Relaxed structures: Fd-3m Si(110) on Pn-3m SiC2N4(110)

3 cells of Si(110) on 1 of SiC2N4(110), with [1-1-2] along [001]; the film is strained by −0.2% and −0.2% in the plane and +0.2% along its normal. The learned potential PET-MAD placed the film on the substrate, for up to three pairs of terminations. DFT then relaxed up to 6 Å on each side of the interface, with the rest of the substrate held and the rest of the film rigid, and the same atoms of each slab alone.

The strained slab of Fd-3m Si(110) alone (H6Si72), relaxed in r2SCAN+rVV10:
78
Lattice="6.6394 0 0 0 9.3895 0 0 0 35.84" pbc="T T F"
Si 6.38 2.286 6.648
Si 1.953 5.416 6.648
Si 4.167 8.546 6.648
Si 6.195 0.07 7.347
Si 1.769 3.2 7.347
Si 3.982 6.33 7.347
Si 5.433 2.953 8.727
Si 1.007 6.083 8.727
Si 3.22 9.213 8.727
Si 3.232 2.161 8.791
Si 5.445 5.291 8.79
Si 1.019 8.421 8.79
Si 6.504 2.193 10.685
Si 2.083 2.973 10.706
Si 2.078 5.323 10.685
Si 4.296 6.103 10.706
Si 4.291 8.453 10.685
Si 6.509 9.233 10.706
Si 3.197 2.185 12.625
Si 5.412 2.965 12.624
Si 5.41 5.314 12.625
Si 0.986 6.095 12.624
Si 0.984 8.444 12.625
Si 3.199 9.225 12.624
Si 6.517 2.185 14.549
Si 2.092 2.965 14.549
Si 2.091 5.314 14.549
Si 4.305 6.095 14.549
Si 4.304 8.444 14.549
Si 6.518 9.225 14.549
Si 3.197 2.185 16.474
Si 5.412 2.965 16.474
Si 5.41 5.314 16.474
Si 0.986 6.095 16.474
Si 0.984 8.444 16.474
Si 3.199 9.225 16.474
Si 6.517 2.185 18.399
Si 2.092 2.965 18.398
Si 2.091 5.314 18.399
Si 4.305 6.095 18.398
Si 4.304 8.444 18.399
Si 6.518 9.225 18.398
Si 3.197 2.185 20.323
Si 5.412 2.965 20.323
Si 5.41 5.314 20.323
Si 0.986 6.095 20.323
Si 0.984 8.444 20.323
Si 3.199 9.225 20.323
Si 6.517 2.185 22.248
Si 2.092 2.965 22.247
Si 2.091 5.314 22.248
Si 4.305 6.095 22.247
Si 4.304 8.444 22.248
Si 6.518 9.225 22.247
Si 3.202 2.188 24.165
Si 5.413 2.969 24.165
Si 5.415 5.317 24.165
Si 0.987 6.099 24.165
Si 0.989 8.447 24.165
Si 3.2 9.229 24.165
Si 6.52 2.191 26.085
Si 2.094 2.974 26.082
Si 2.094 5.321 26.085
Si 4.307 6.104 26.082
Si 4.307 8.451 26.085
Si 6.52 9.234 26.082
Si 3.206 2.189 27.99
Si 5.404 2.981 27.991
Si 5.42 5.318 27.99
Si 0.977 6.111 27.991
Si 0.993 8.448 27.99
Si 3.191 9.241 27.991
H 6.114 2.481 29.209
H 2.497 2.693 29.206
H 1.688 5.61 29.209
H 4.71 5.823 29.206
H 3.901 8.74 29.209
H 0.283 8.953 29.206
